Relaxed surfaces of Ru3Ir (R-3m)

Miller indices refer to the conventional cell with roughly a = 2.7 Å, c = 103.3 Å. A slab's termination, or an adsorbate's site, needn't be the most stable one. Unless it was free, the lattice is the bulk crystal's, which may come from another functional.

A (0001) slab (4 Ir and 12 Ru atoms), relaxed in RPBE:
16
Lattice="2.7394 0 0 -1.3697 2.3724 0 0 0 46.9196" pbc="T T F"
Ir 0 0 7.234
Ru 1.37 0.791 9.397
Ru 0 0 11.526
Ru 1.37 0.791 13.692
Ru 0 0 15.835
Ir 1.37 0.791 18.039
Ru 0 0 20.243
Ru 1.37 0.791 22.382
Ru 0 0 24.537
Ru 1.37 0.791 26.676
Ir 0 0 28.881
Ru 1.37 0.791 31.085
Ru 0 0 33.228
Ru 1.37 0.791 35.393
Ru 0 0 37.522
Ir 1.37 0.791 39.686

A (0001) slab with H added as an adsorbate (1 H, 28 Ir and 84 Ru atoms), relaxed in RPBE with the first 56 atoms held:
113
Lattice="-1.3697 7.1173 0 -6.8486 2.3724 0 0 0 46.9196" pbc="T T F"
Ir 0 0 5.984
Ir -4.109 2.372 5.984
Ir -1.37 2.372 5.984
Ir -5.479 4.745 5.984
Ir -2.739 4.745 5.984
Ir -6.849 7.117 5.984
Ir -4.109 7.117 5.984
Ru -1.37 0.791 8.147
Ru -5.479 3.163 8.147
Ru -2.739 3.163 8.147
Ru -6.849 5.536 8.147
Ru -4.109 5.536 8.147
Ru -1.37 5.536 8.147
Ru -5.479 7.908 8.147
Ru 0 0 10.276
Ru -4.109 2.372 10.276
Ru -1.37 2.372 10.276
Ru -5.479 4.745 10.276
Ru -2.739 4.745 10.276
Ru -6.849 7.117 10.276
Ru -4.109 7.117 10.276
Ru -1.37 0.791 12.442
Ru -5.479 3.163 12.442
Ru -2.739 3.163 12.442
Ru -6.849 5.536 12.442
Ru -4.109 5.536 12.442
Ru -1.37 5.536 12.442
Ru -5.479 7.908 12.442
Ru 0 0 14.585
Ru -4.109 2.372 14.585
Ru -1.37 2.372 14.585
Ru -5.479 4.745 14.585
Ru -2.739 4.745 14.585
Ru -6.849 7.117 14.585
Ru -4.109 7.117 14.585
Ir -1.37 0.791 16.789
Ir -5.479 3.163 16.789
Ir -2.739 3.163 16.789
Ir -6.849 5.536 16.789
Ir -4.109 5.536 16.789
Ir -1.37 5.536 16.789
Ir -5.479 7.908 16.789
Ru 0 0 18.993
Ru -4.109 2.372 18.993
Ru -1.37 2.372 18.993
Ru -5.479 4.745 18.993
Ru -2.739 4.745 18.993
Ru -6.849 7.117 18.993
Ru -4.109 7.117 18.993
Ru -1.37 0.791 21.132
Ru -5.479 3.163 21.132
Ru -2.739 3.163 21.132
Ru -6.849 5.536 21.132
Ru -4.109 5.536 21.132
Ru -1.37 5.536 21.132
Ru -5.479 7.908 21.132
Ru 0 0 23.292
Ru -4.109 2.373 23.292
Ru -1.37 2.372 23.292
Ru -5.479 4.745 23.292
Ru -2.739 4.745 23.292
Ru -6.849 7.117 23.292
Ru -4.109 7.117 23.292
Ru -1.37 0.791 25.435
Ru -5.479 3.163 25.435
Ru -2.739 3.164 25.435
Ru -6.849 5.536 25.435
Ru -4.109 5.536 25.435
Ru -1.369 5.536 25.435
Ru -5.479 7.908 25.435
Ir 0 0 27.642
Ir -4.109 2.373 27.642
Ir -1.37 2.373 27.643
Ir -5.479 4.744 27.642
Ir -2.739 4.745 27.643
Ir -6.849 7.117 27.643
Ir -4.109 7.117 27.642
Ru -1.37 0.791 29.848
Ru -4.109 5.535 29.848
Ru -5.479 7.908 29.848
Ru -5.479 3.163 29.851
Ru -2.739 3.163 29.851
Ru -6.848 5.536 29.851
Ru -1.37 5.536 29.851
Ru -6.848 2.374 31.993
Ru -4.111 2.372 31.993
Ru -1.37 2.371 31.994
Ru -5.478 4.744 31.993
Ru -2.74 4.745 31.994
Ru -6.848 7.118 31.994
Ru -4.109 7.117 31.991
Ru -1.372 0.792 34.16
Ru -5.479 3.163 34.172
Ru -2.74 3.162 34.158
Ru -6.847 5.535 34.158
Ru -4.107 5.537 34.16
Ru -1.37 5.537 34.158
Ru -5.479 7.905 34.16
Ru -4.099 2.365 36.28
Ru -1.365 2.376 36.298
Ru -2.739 4.739 36.298
Ru -5.478 4.757 36.28
Ru -6.854 7.12 36.298
Ru -4.109 7.117 36.324
Ru -1.381 7.112 36.28
Ir -1.376 0.79 38.446
Ir -2.73 3.162 38.446
Ir -6.852 5.545 38.446
Ir -4.106 5.542 38.446
Ir -1.376 5.528 38.446
Ir -5.475 7.903 38.446
Ir -5.479 3.163 38.501
H -5.479 3.163 40.104

A (0001) slab with H added as an adsorbate (1 H, 28 Ir and 84 Ru atoms), relaxed in RPBE with the first 56 atoms held:
113
Lattice="-1.3697 7.1173 0 -6.8486 2.3724 0 0 0 46.9196" pbc="T T F"
Ir 0 0 5.984
Ir -4.109 2.372 5.984
Ir -1.37 2.372 5.984
Ir -5.479 4.745 5.984
Ir -2.739 4.745 5.984
Ir -6.849 7.117 5.984
Ir -4.109 7.117 5.984
Ru -1.37 0.791 8.147
Ru -5.479 3.163 8.147
Ru -2.739 3.163 8.147
Ru -6.849 5.536 8.147
Ru -4.109 5.536 8.147
Ru -1.37 5.536 8.147
Ru -5.479 7.908 8.147
Ru 0 0 10.276
Ru -4.109 2.372 10.276
Ru -1.37 2.372 10.276
Ru -5.479 4.745 10.276
Ru -2.739 4.745 10.276
Ru -6.849 7.117 10.276
Ru -4.109 7.117 10.276
Ru -1.37 0.791 12.442
Ru -5.479 3.163 12.442
Ru -2.739 3.163 12.442
Ru -6.849 5.536 12.442
Ru -4.109 5.536 12.442
Ru -1.37 5.536 12.442
Ru -5.479 7.908 12.442
Ru 0 0 14.585
Ru -4.109 2.372 14.585
Ru -1.37 2.372 14.585
Ru -5.479 4.745 14.585
Ru -2.739 4.745 14.585
Ru -6.849 7.117 14.585
Ru -4.109 7.117 14.585
Ir -1.37 0.791 16.789
Ir -5.479 3.163 16.789
Ir -2.739 3.163 16.789
Ir -6.849 5.536 16.789
Ir -4.109 5.536 16.789
Ir -1.37 5.536 16.789
Ir -5.479 7.908 16.789
Ru 0 0 18.993
Ru -4.109 2.372 18.993
Ru -1.37 2.372 18.993
Ru -5.479 4.745 18.993
Ru -2.739 4.745 18.993
Ru -6.849 7.117 18.993
Ru -4.109 7.117 18.993
Ru -1.37 0.791 21.132
Ru -5.479 3.163 21.132
Ru -2.739 3.163 21.132
Ru -6.849 5.536 21.132
Ru -4.109 5.536 21.132
Ru -1.37 5.536 21.132
Ru -5.479 7.908 21.132
Ru 0 0 23.289
Ru -4.109 2.373 23.289
Ru -1.37 2.372 23.289
Ru -5.479 4.745 23.289
Ru -2.739 4.745 23.289
Ru -6.849 7.117 23.289
Ru -4.109 7.117 23.289
Ru -1.37 0.791 25.427
Ru -5.479 3.163 25.428
Ru -2.739 3.163 25.427
Ru -6.849 5.536 25.428
Ru -4.109 5.536 25.428
Ru -1.37 5.536 25.428
Ru -5.479 7.908 25.427
Ir 0 0 27.634
Ir -4.109 2.372 27.633
Ir -1.37 2.372 27.633
Ir -5.479 4.745 27.634
Ir -2.74 4.744 27.634
Ir -6.848 7.117 27.634
Ir -4.109 7.117 27.633
Ru -1.369 0.79 29.839
Ru -5.479 3.164 29.839
Ru -2.739 3.164 29.839
Ru -6.848 5.535 29.839
Ru -4.11 5.535 29.839
Ru -1.37 5.536 29.838
Ru -5.48 7.908 29.839
Ru 0 0 31.979
Ru -4.109 2.372 31.979
Ru -1.37 2.372 31.979
Ru -5.479 4.745 31.98
Ru -2.739 4.745 31.979
Ru -6.849 7.118 31.979
Ru -4.109 7.118 31.979
Ru -1.37 0.791 34.145
Ru -5.477 3.163 34.146
Ru -2.739 3.163 34.145
Ru -6.85 5.535 34.146
Ru -4.11 5.537 34.146
Ru -1.37 5.536 34.143
Ru -5.479 7.908 34.145
Ru 0 0.002 36.276
Ru -4.107 2.371 36.274
Ru -1.372 2.372 36.274
Ru -5.479 4.745 36.276
Ru -2.741 4.744 36.276
Ru -6.847 7.116 36.276
Ru -4.109 7.12 36.274
Ir -5.492 3.172 38.428
Ir -6.834 5.543 38.428
Ir -4.11 5.519 38.428
Ir -1.37 5.536 38.426
Ir -1.343 0.775 38.456
Ir -2.739 3.194 38.456
Ir -5.505 7.893 38.456
H -2.739 1.582 39.48

A (0001) slab with H added as an adsorbate (1 H, 28 Ir and 84 Ru atoms), relaxed in RPBE with the first 56 atoms held:
113
Lattice="-1.3697 7.1173 0 -6.8486 2.3724 0 0 0 46.9196" pbc="T T F"
Ir 0 0 5.984
Ir -4.109 2.372 5.984
Ir -1.37 2.372 5.984
Ir -5.479 4.745 5.984
Ir -2.739 4.745 5.984
Ir -6.849 7.117 5.984
Ir -4.109 7.117 5.984
Ru -1.37 0.791 8.147
Ru -5.479 3.163 8.147
Ru -2.739 3.163 8.147
Ru -6.849 5.536 8.147
Ru -4.109 5.536 8.147
Ru -1.37 5.536 8.147
Ru -5.479 7.908 8.147
Ru 0 0 10.276
Ru -4.109 2.372 10.276
Ru -1.37 2.372 10.276
Ru -5.479 4.745 10.276
Ru -2.739 4.745 10.276
Ru -6.849 7.117 10.276
Ru -4.109 7.117 10.276
Ru -1.37 0.791 12.442
Ru -5.479 3.163 12.442
Ru -2.739 3.163 12.442
Ru -6.849 5.536 12.442
Ru -4.109 5.536 12.442
Ru -1.37 5.536 12.442
Ru -5.479 7.908 12.442
Ru 0 0 14.585
Ru -4.109 2.372 14.585
Ru -1.37 2.372 14.585
Ru -5.479 4.745 14.585
Ru -2.739 4.745 14.585
Ru -6.849 7.117 14.585
Ru -4.109 7.117 14.585
Ir -1.37 0.791 16.789
Ir -5.479 3.163 16.789
Ir -2.739 3.163 16.789
Ir -6.849 5.536 16.789
Ir -4.109 5.536 16.789
Ir -1.37 5.536 16.789
Ir -5.479 7.908 16.789
Ru 0 0 18.993
Ru -4.109 2.372 18.993
Ru -1.37 2.372 18.993
Ru -5.479 4.745 18.993
Ru -2.739 4.745 18.993
Ru -6.849 7.117 18.993
Ru -4.109 7.117 18.993
Ru -1.37 0.791 21.132
Ru -5.479 3.163 21.132
Ru -2.739 3.163 21.132
Ru -6.849 5.536 21.132
Ru -4.109 5.536 21.132
Ru -1.37 5.536 21.132
Ru -5.479 7.908 21.132
Ru 0 0 23.291
Ru -4.109 2.372 23.29
Ru -1.37 2.372 23.29
Ru -5.479 4.745 23.29
Ru -2.739 4.745 23.29
Ru -6.849 7.117 23.29
Ru -4.109 7.117 23.29
Ru -1.37 0.791 25.43
Ru -5.479 3.164 25.43
Ru -2.739 3.163 25.43
Ru -6.848 5.536 25.431
Ru -4.109 5.536 25.431
Ru -1.37 5.535 25.43
Ru -5.479 7.908 25.431
Ir 0 0 27.635
Ir -4.109 2.373 27.637
Ir -1.37 2.372 27.637
Ir -5.478 4.745 27.638
Ir -2.739 4.745 27.637
Ir -6.849 7.117 27.638
Ir -4.109 7.118 27.638
Ru -1.37 0.791 29.842
Ru -5.479 3.163 29.842
Ru -2.739 3.163 29.841
Ru -6.849 5.536 29.841
Ru -4.109 5.536 29.841
Ru -1.37 5.536 29.842
Ru -5.479 7.908 29.841
Ru 0 0 31.982
Ru -4.109 2.373 31.985
Ru -1.37 2.372 31.985
Ru -5.478 4.745 31.984
Ru -2.739 4.745 31.985
Ru -6.849 7.117 31.984
Ru -4.11 7.118 31.984
Ru -1.369 0.79 34.153
Ru -5.48 3.163 34.153
Ru -2.739 3.163 34.153
Ru -6.847 5.537 34.151
Ru -4.111 5.536 34.151
Ru -1.369 5.537 34.153
Ru -5.479 7.907 34.151
Ru 0 0 36.277
Ru -4.113 2.374 36.281
Ru -1.369 2.368 36.281
Ru -5.479 4.741 36.284
Ru -2.736 4.747 36.281
Ru -6.852 7.119 36.284
Ru -4.106 7.119 36.284
Ir -2.739 3.163 38.429
Ir -4.126 5.524 38.428
Ir -6.85 5.556 38.428
Ir -5.46 7.899 38.428
Ir -1.395 0.807 38.471
Ir -5.452 3.177 38.471
Ir -1.371 5.506 38.471
H 0 0 39.478
